Relaxed structures: SrCaAl4O8

In SrCaAl4O8, one O atom in 24 (site 1 of 3) was replaced by N or F. All runs used one cell of 42 atoms, in which the atoms and the lattice relaxed.

SrCaAl4O8 (Imm2), relaxed in r2SCAN:
{"group": "Imm2", "cell": {"a": 7.99, "b": 8.927, "c": 4.985}, "sites": [["Al", "8e", 0.2084, 0.3336, 0.0177], ["Ca", "2b", 0, 0.5, 0.543], ["O", "4c", 0.1969, 0, 0.4049], ["O", "4d", 0, 0.3309, 0.9139], ["O", "8e", 0.2127, 0.3308, 0.3711], ["Sr", "2a", 0, 0, 0.9914]]}

N substituting for O (site 1 of 3) in SrCaAl4O8 (Imm2), 1 in 24, spin-polarized, relaxed in r2SCAN:
42
Lattice="-7.986 0 0.0202 0 8.9699 0 -3.9739 -4.4849 -7.473" pbc="T T T"
Sr -4.002 4.485 -7.469
Al -10.304 -1.491 -7.364
Al -5.635 -1.491 -7.381
Al -10.304 1.491 -7.364
Al -5.635 1.491 -7.381
Ca -7.963 4.485 -7.24
O -10.276 -1.53 -5.603
O -5.652 -1.539 -5.62
O -10.276 1.53 -5.603
O -5.652 1.539 -5.62
O -5.572 4.485 -5.47
O -7.97 -2.965 -5.383
O -7.97 2.965 -5.383
O -10.385 4.485 -5.432
Sr -8.021 0 -5.125
Al -9.636 2.994 -4.868
Al -6.3 2.993 -4.875
Al -9.636 5.976 -4.868
Al -6.3 5.977 -4.875
Ca -3.964 0 -4.773
O -6.227 3.024 -3.111
O -1.697 2.966 -3.127
O -6.227 5.946 -3.111
O -1.697 6.004 -3.127
N -6.476 0 -3.04
O -3.987 -1.504 -2.918
O -9.556 0 -2.947
O -3.987 1.504 -2.918
Sr -3.993 4.485 -2.511
Al -5.648 1.528 -2.386
Al -2.319 1.489 -2.402
Al -5.648 7.442 -2.386
Al -2.319 7.481 -2.402
Ca -7.972 4.485 -2.275
O -5.693 1.531 -0.623
O -2.288 1.522 -0.639
O -5.693 7.439 -0.623
O -2.288 7.448 -0.639
O -7.988 2.987 -0.423
O -5.55 4.485 -0.409
O -2.437 4.485 -0.435
O -7.988 5.983 -0.423

N substituting for O (site 1 of 3) in SrCaAl4O8 (Imm2), 1 in 24, spin-polarized, relaxed in PBEsol:
42
Lattice="-7.9483 0 0.0184 0 8.9647 0 -3.9569 -4.4824 -7.4687" pbc="T T T"
Sr -3.982 4.482 -7.465
Al -10.249 -1.488 -7.36
Al -5.619 -1.489 -7.379
Al -10.249 1.488 -7.36
Al -5.619 1.489 -7.379
Ca -7.927 4.482 -7.23
O -10.232 -1.512 -5.591
O -5.624 -1.522 -5.611
O -10.232 1.512 -5.591
O -5.624 1.522 -5.611
O -5.523 4.482 -5.475
O -7.934 -2.965 -5.394
O -7.934 2.965 -5.394
O -10.362 4.482 -5.442
Sr -7.981 0 -5.117
Al -9.603 2.994 -4.866
Al -6.263 2.992 -4.871
Al -9.603 5.971 -4.866
Al -6.263 5.973 -4.871
Ca -3.956 0 -4.769
N -6.466 0 -3.058
O -6.196 3.037 -3.099
O -1.694 2.982 -3.115
O -6.196 5.927 -3.099
O -1.694 5.983 -3.115
O -9.474 0 -2.951
O -3.969 -1.495 -2.932
O -3.969 1.495 -2.932
Sr -3.979 4.482 -2.5
Al -5.634 1.519 -2.385
Al -2.299 1.485 -2.4
Al -5.634 7.446 -2.385
Al -2.299 7.48 -2.4
Ca -7.935 4.482 -2.273
O -5.665 1.513 -0.612
O -2.278 1.503 -0.63
O -5.665 7.452 -0.612
O -2.278 7.462 -0.63
O -7.949 2.988 -0.444
O -5.497 4.482 -0.418
O -2.451 4.482 -0.444
O -7.949 5.977 -0.444

N substituting for O (site 1 of 3) in SrCaAl4O8 (Imm2), 1 in 24, spin-polarized, relaxed in r2SCAN+D3(BJ):
42
Lattice="-7.9441 0 0.0181 0 8.942 0 -3.955 -4.471 -7.4424" pbc="T T T"
Al -5.613 -1.486 -7.351
Al -5.613 1.486 -7.351
Al -10.249 -1.485 -7.335
Al -10.249 1.486 -7.335
Ca -7.924 4.471 -7.214
O -10.227 -1.52 -5.576
O -5.623 -1.527 -5.593
O -10.227 1.52 -5.576
O -5.623 1.527 -5.593
O -7.93 -2.956 -5.368
O -7.93 2.956 -5.368
O -10.347 4.471 -5.408
O -5.529 4.471 -5.446
Sr -7.976 0 -5.122
Al -6.265 2.984 -4.855
Al -6.265 5.958 -4.855
Ca -3.948 0 -4.756
Al -9.592 2.985 -4.849
Al -9.592 5.957 -4.849
O -6.197 3.019 -3.094
O -1.687 2.963 -3.108
O -6.197 5.923 -3.094
O -1.687 5.979 -3.108
N -6.452 0 -3.034
O -3.966 -1.499 -2.911
O -9.487 0 -2.932
O -3.966 1.499 -2.911
Sr -3.97 4.471 -2.517
Al -5.624 1.521 -2.377
Al -2.302 1.483 -2.391
Al -5.624 7.421 -2.377
Al -2.302 7.459 -2.391
Ca -7.931 4.471 -2.27
O -5.664 1.519 -0.616
O -2.28 1.511 -0.631
O -5.664 7.423 -0.616
O -2.28 7.431 -0.631
O -7.946 2.977 -0.43
O -5.507 4.471 -0.408
O -2.439 4.471 -0.431
O -7.946 5.965 -0.43
Sr -0.026 0 -0.011

F substituting for O (site 1 of 3) in SrCaAl4O8 (Imm2), 1 in 24, relaxed in r2SCAN:
42
Lattice="-8.0489 0 -0.0096 0 8.9766 0 -4.0334 -4.4883 -7.5328" pbc="T T T"
Al -10.432 -1.497 -7.45
Al -10.432 1.497 -7.45
Sr -4.085 4.488 -7.453
Al -5.706 -1.496 -7.44
Al -5.706 1.496 -7.44
Ca -8.027 4.488 -7.294
O -10.386 -1.533 -5.686
O -5.752 -1.518 -5.669
O -10.386 1.533 -5.686
O -5.752 1.518 -5.669
O -8.077 -2.939 -5.46
O -8.077 2.939 -5.46
O -10.486 4.488 -5.496
O -5.712 4.488 -5.525
Sr -8.185 0 -5.382
Al -9.742 2.993 -4.933
Al -6.409 2.978 -4.936
Al -9.742 5.984 -4.933
Al -6.409 5.999 -4.936
Ca -4 0 -4.843
O -6.342 2.96 -3.167
O -1.745 2.98 -3.155
O -6.342 6.016 -3.167
O -1.745 5.996 -3.155
O -9.624 0 -3.056
F -6.34 0 -2.972
O -4.006 -1.481 -2.942
O -4.006 1.481 -2.942
Sr -3.917 4.488 -2.526
Al -2.317 1.477 -2.429
Al -5.625 1.594 -2.378
Al -5.625 7.382 -2.378
Al -2.317 7.5 -2.429
Ca -8.07 4.488 -2.31
O -2.294 1.521 -0.659
O -2.294 7.456 -0.659
O -5.758 1.513 -0.649
O -5.758 7.463 -0.649
O -8.056 3.001 -0.442
O -5.591 4.488 -0.418
O -2.449 4.488 -0.442
O -8.056 5.976 -0.442

F substituting for O (site 1 of 3) in SrCaAl4O8 (Imm2), 1 in 24, relaxed in PBEsol:
42
Lattice="-8.0107 0 -0.0121 0 8.9719 0 -4.0167 -4.486 -7.5279" pbc="T T T"
Al -10.376 -1.494 -7.447
Al -5.69 -1.494 -7.436
Al -10.376 1.494 -7.447
Al -5.69 1.494 -7.436
Sr -4.073 4.486 -7.45
Ca -7.989 4.486 -7.289
O -10.342 -1.514 -5.674
O -5.725 -1.5 -5.658
O -10.342 1.514 -5.674
O -5.725 1.5 -5.658
O -8.042 -2.94 -5.475
O -8.042 2.94 -5.475
O -10.474 4.486 -5.498
O -5.661 4.486 -5.531
Sr -8.161 0 -5.382
Al -9.709 2.994 -4.931
Al -6.372 2.978 -4.933
Al -9.709 5.978 -4.931
Al -6.372 5.994 -4.933
Ca -3.989 0 -4.844
O -6.315 2.975 -3.156
O -6.315 5.997 -3.156
O -9.532 0 -3.059
O -1.738 2.995 -3.143
O -1.738 5.977 -3.143
O -3.985 -1.468 -2.961
F -6.356 0 -2.967
O -3.985 1.468 -2.961
Sr -3.895 4.486 -2.515
Al -2.295 1.471 -2.429
Al -5.604 1.591 -2.376
Al -5.604 7.381 -2.376
Al -2.295 7.501 -2.429
Ca -8.034 4.486 -2.311
O -2.283 1.502 -0.651
O -2.283 7.47 -0.651
O -5.727 1.495 -0.638
O -5.727 7.477 -0.638
O -8.017 3.003 -0.465
O -8.017 5.969 -0.465
O -5.528 4.486 -0.416
O -2.464 4.486 -0.449

F substituting for O (site 1 of 3) in SrCaAl4O8 (Imm2), 1 in 24, relaxed in r2SCAN+D3(BJ):
42
Lattice="-8.0015 0 -0.0077 0 8.9503 0 -4.0079 -4.4752 -7.4992" pbc="T T T"
Al -10.365 -1.491 -7.416
Al -5.679 -1.491 -7.406
Al -10.365 1.491 -7.416
Al -5.679 1.491 -7.406
Sr -4.059 4.475 -7.437
Ca -7.981 4.475 -7.266
O -10.325 -1.522 -5.655
O -10.325 1.522 -5.655
O -5.717 -1.506 -5.636
O -5.717 1.506 -5.636
O -10.441 4.475 -5.466
O -5.654 4.475 -5.494
O -8.027 -2.935 -5.44
O -8.027 2.935 -5.44
Sr -8.123 0 -5.348
Al -9.688 2.985 -4.908
Al -6.364 2.972 -4.912
Al -9.688 5.965 -4.908
Al -6.364 5.978 -4.912
Ca -3.976 0 -4.824
O -6.303 2.961 -3.146
O -1.73 2.977 -3.135
O -6.303 5.989 -3.146
O -1.73 5.974 -3.135
O -9.544 0 -3.035
F -6.316 0 -2.971
O -3.981 -1.474 -2.934
O -3.981 1.474 -2.934
Sr -3.906 4.475 -2.533
Al -2.296 1.472 -2.417
Al -5.597 1.586 -2.368
Al -5.597 7.364 -2.368
Al -2.296 7.479 -2.417
Ca -8.022 4.475 -2.299
O -5.724 1.501 -0.64
O -2.285 1.509 -0.649
O -5.724 7.45 -0.64
O -2.285 7.441 -0.649
O -8.011 2.991 -0.443
O -5.55 4.475 -0.422
O -2.453 4.475 -0.438
O -8.011 5.959 -0.443
